Relaxed structures: P-4m2 AlGaAs2(100) [zincblende (110)] on I4/mmm K2HgO2(001)

2 cells of AlGaAs2(100) on 3 of K2HgO2(001), with [010] along [010]; the film is strained by +2.0% and −3.5% in the plane and +0.0% along its normal. The learned potential PET-MAD placed the film on the substrate, for up to three pairs of terminations. DFT then relaxed up to 6 Å on each side of the interface, with the rest of the substrate held and the rest of the film rigid, and the same atoms of each slab alone.

The interface (12 Al, 24 As, 12 Ga, 9 Hg, 18 K and 18 O atoms), relaxed in r2SCAN+rVV10:
93
Lattice="3.856 0 0 0 11.5679 0 0 0 57.6" pbc="T T F"
K 1.935 1.931 6.572
K 1.935 5.787 6.572
K 1.935 9.643 6.572
O 0.008 0.003 6.993
O 0.008 3.859 6.993
O 0.008 7.715 6.993
Hg 0.004 0.003 8.968
Hg 0.004 3.859 8.968
Hg 0.004 7.715 8.968
O 3.851 -0.001 10.938
O 3.851 3.855 10.938
O 3.851 7.711 10.938
K 1.928 1.928 11.324
K 1.928 5.784 11.324
K 1.928 9.64 11.324
K 0 0 13.563
K 0 3.856 13.563
K 0 7.712 13.563
O 1.928 1.928 13.954
O 1.928 5.784 13.954
O 1.928 9.64 13.954
Hg 1.928 1.928 15.941
Hg 1.928 5.784 15.941
Hg 1.928 9.64 15.941
O 1.928 1.928 17.927
O 1.928 5.784 17.927
O 1.928 9.64 17.927
K 0 0 18.318
K 0 3.856 18.318
K 0 7.712 18.318
K 1.928 1.928 20.557
K 1.928 5.784 20.557
K 1.928 9.64 20.557
O 0 0 20.944
O 0 3.859 20.942
O 0 7.709 20.97
Hg 0.003 0.006 22.913
Hg 0.004 3.868 22.911
Hg 0.004 7.684 22.941
O 0.005 0.007 24.878
O 0.008 3.863 24.875
O 0.007 7.677 24.909
K 1.934 1.936 25.275
K 1.932 9.64 25.286
K 1.936 5.753 25.397
As 1.993 3.032 28.582
As 1.994 8.775 28.597
Ga 0.065 1.812 29.293
Ga 0.066 7.572 29.307
Al 1.993 4.25 30.726
Al 1.993 10.039 30.714
As 0.065 5.729 30.845
As 0.065 11.523 30.824
Ga 0.065 1.39 32.831
As 1.993 2.873 32.785
Ga 0.065 7.182 32.837
As 1.993 8.665 32.782
Al 1.993 4.274 34.807
As 0.066 5.74 34.807
Al 1.993 10.058 34.807
As 0.066 11.524 34.807
Ga 0.064 1.384 36.804
As 1.992 2.864 36.804
Ga 0.064 7.168 36.804
As 1.992 8.649 36.804
Al 1.993 4.274 38.802
As 0.066 5.74 38.802
Al 1.993 10.058 38.802
As 0.066 11.524 38.802
Ga 0.064 1.384 40.799
As 1.992 2.864 40.799
Ga 0.064 7.168 40.799
As 1.992 8.649 40.799
Al 1.993 4.274 42.797
As 0.066 5.74 42.796
Al 1.993 10.058 42.797
As 0.066 11.524 42.796
Ga 0.064 1.384 44.794
As 1.992 2.864 44.794
Ga 0.064 7.168 44.794
As 1.992 8.649 44.794
Al 1.993 4.289 46.778
As 0.065 5.77 46.806
Al 1.993 10.073 46.778
As 0.065 11.554 46.806
As 1.998 2.852 48.773
As 1.998 8.636 48.773
Ga 0.071 1.367 48.874
Ga 0.071 7.151 48.874
Al 1.991 4.7 50.334
Al 1.991 10.484 50.334
As 0.064 0.146 51.019
As 0.064 5.93 51.019

The strained slab of P-4m2 AlGaAs2(100) [zincblende (110)] alone (12 Al, 24 As and 12 Ga atoms), relaxed in r2SCAN+rVV10:
48
Lattice="3.856 0 0 0 11.5679 0 0 0 35.84" pbc="T T F"
As 1.992 3.011 6.699
As 1.992 8.795 6.699
Ga 0.064 1.801 7.42
Ga 0.064 7.585 7.419
Al 1.993 4.253 8.83
Al 1.993 10.037 8.83
As 0.065 5.732 8.955
As 0.065 11.515 8.955
As 1.993 2.881 10.901
As 1.993 8.665 10.901
Ga 0.065 1.396 10.951
Ga 0.065 7.18 10.951
Al 1.992 4.277 12.923
As 0.065 5.743 12.923
Al 1.992 10.061 12.923
As 0.065 11.527 12.923
Ga 0.063 1.386 14.92
As 1.991 2.867 14.921
Ga 0.063 7.17 14.92
As 1.991 8.651 14.921
Al 1.992 4.277 16.918
As 0.065 5.743 16.918
Al 1.992 10.061 16.918
As 0.065 11.527 16.918
Ga 0.063 1.386 18.915
As 1.991 2.867 18.915
Ga 0.063 7.17 18.915
As 1.991 8.651 18.915
Al 1.992 4.277 20.913
As 0.065 5.743 20.913
Al 1.992 10.061 20.913
As 0.065 11.527 20.913
Ga 0.063 1.386 22.91
As 1.991 2.867 22.91
Ga 0.063 7.17 22.91
As 1.991 8.651 22.91
Al 1.992 4.291 24.894
As 0.065 5.773 24.923
Al 1.992 10.075 24.894
As 0.065 11.557 24.923
As 1.997 2.855 26.889
As 1.997 8.639 26.889
Ga 0.07 1.369 26.99
Ga 0.07 7.153 26.99
Al 1.99 4.703 28.451
Al 1.99 10.487 28.451
As 0.063 0.148 29.135
As 0.063 5.932 29.135

The interface (12 Al, 24 As, 12 Ga, 9 Hg, 18 K and 18 O atoms), relaxed in r2SCAN+rVV10:
93
Lattice="3.856 0 0 0 11.5679 0 0 0 57.6" pbc="T T F"
K 1.935 1.931 6.584
K 1.935 5.787 6.584
K 1.935 9.643 6.584
O 0.008 0.003 7.005
O 0.008 3.859 7.005
O 0.008 7.715 7.005
Hg 0.004 0.003 8.98
Hg 0.004 3.859 8.98
Hg 0.004 7.715 8.98
O 3.851 -0.001 10.951
O 3.851 3.855 10.951
O 3.851 7.711 10.951
K 1.928 1.928 11.336
K 1.928 5.784 11.336
K 1.928 9.64 11.336
K 0 0 13.575
K 0 3.856 13.575
K 0 7.712 13.575
O 1.928 1.928 13.967
O 1.928 5.784 13.967
O 1.928 9.64 13.967
Hg 1.928 1.928 15.953
Hg 1.928 5.784 15.953
Hg 1.928 9.64 15.953
O 1.928 1.928 17.939
O 1.928 5.784 17.939
O 1.928 9.64 17.939
K 0 0 18.33
K 0 3.856 18.33
K 0 7.712 18.33
K 1.928 1.928 20.569
K 1.928 5.784 20.569
K 1.928 9.64 20.569
O 0 0.003 20.939
O 0 3.856 20.979
O 0 7.709 20.982
Hg 3.849 0.026 22.907
Hg 3.849 3.843 22.95
Hg 3.849 7.701 22.953
O 3.842 0.03 24.871
O 3.841 3.838 24.918
O 3.841 7.706 24.922
K 1.915 9.668 25.236
K 1.914 1.917 25.356
K 1.914 5.772 25.364
As 1.897 4.218 28.545
As 1.896 10.03 28.583
Al 3.825 3 29.247
Al 3.824 8.779 29.231
Ga 1.897 5.438 30.702
Ga 1.897 11.236 30.727
As 3.825 1.154 30.809
As 3.825 6.927 30.789
Al 3.825 2.589 32.812
As 1.897 4.074 32.77
Al 3.825 8.362 32.801
As 1.897 9.851 32.775
As 3.825 1.161 34.793
Ga 1.896 5.464 34.793
As 3.825 6.945 34.793
Ga 1.896 11.248 34.793
Al 3.825 2.571 36.791
As 1.898 4.037 36.791
Al 3.825 8.355 36.791
As 1.898 9.821 36.791
As 3.825 1.161 38.788
Ga 1.896 5.464 38.788
As 3.825 6.945 38.788
Ga 1.896 11.248 38.788
Al 3.825 2.571 40.785
As 1.898 4.037 40.785
Al 3.825 8.355 40.785
As 1.898 9.821 40.785
As 3.825 1.161 42.783
Ga 1.896 5.464 42.783
As 3.825 6.945 42.783
Ga 1.896 11.248 42.783
Al 3.825 2.571 44.78
As 1.898 4.037 44.78
Al 3.825 8.355 44.78
As 1.898 9.821 44.78
As 3.83 1.187 46.8
Ga 1.902 5.482 46.751
As 3.83 6.971 46.8
Ga 1.902 11.266 46.751
As 1.903 4.028 48.744
As 1.903 9.812 48.744
Al 3.832 2.554 48.877
Al 3.832 8.338 48.877
Ga 1.9 0.1 50.282
Ga 1.9 5.884 50.282
As 3.829 1.308 51.003
As 3.829 7.092 51.003

The strained slab of P-4m2 AlGaAs2(100) [zincblende (110)] alone (12 Al, 24 As and 12 Ga atoms), relaxed in r2SCAN+rVV10:
48
Lattice="3.856 0 0 0 11.5679 0 0 0 35.84" pbc="T T F"
As 1.892 4.242 6.69
As 1.893 10.026 6.69
Al 3.82 3.013 7.386
Al 3.821 8.797 7.386
Ga 1.893 5.457 8.839
Ga 1.893 11.241 8.839
As 3.821 1.158 8.938
As 3.821 6.943 8.937
Al 3.821 2.595 10.944
As 1.893 4.083 10.906
Al 3.821 8.379 10.944
As 1.893 9.868 10.906
As 3.82 1.172 12.928
Ga 1.892 5.475 12.928
As 3.82 6.956 12.928
Ga 1.892 11.259 12.928
Al 3.821 2.582 14.926
As 1.894 4.048 14.926
Al 3.821 8.366 14.926
As 1.894 9.832 14.926
As 3.82 1.172 16.923
Ga 1.892 5.475 16.923
As 3.82 6.956 16.923
Ga 1.892 11.259 16.923
Al 3.821 2.582 18.92
As 1.894 4.048 18.92
Al 3.821 8.366 18.92
As 1.894 9.832 18.92
As 3.82 1.172 20.918
Ga 1.892 5.475 20.918
As 3.82 6.956 20.918
Ga 1.892 11.259 20.918
Al 3.821 2.582 22.915
As 1.894 4.048 22.915
Al 3.821 8.366 22.915
As 1.894 9.832 22.915
As 3.825 1.198 24.934
Ga 1.897 5.493 24.886
As 3.825 6.981 24.934
Ga 1.897 11.277 24.886
As 1.899 4.039 26.879
As 1.899 9.823 26.879
Al 3.828 2.565 27.012
Al 3.828 8.349 27.012
Ga 1.895 0.111 28.417
Ga 1.895 5.895 28.417
As 3.824 1.319 29.138
As 3.824 7.103 29.138
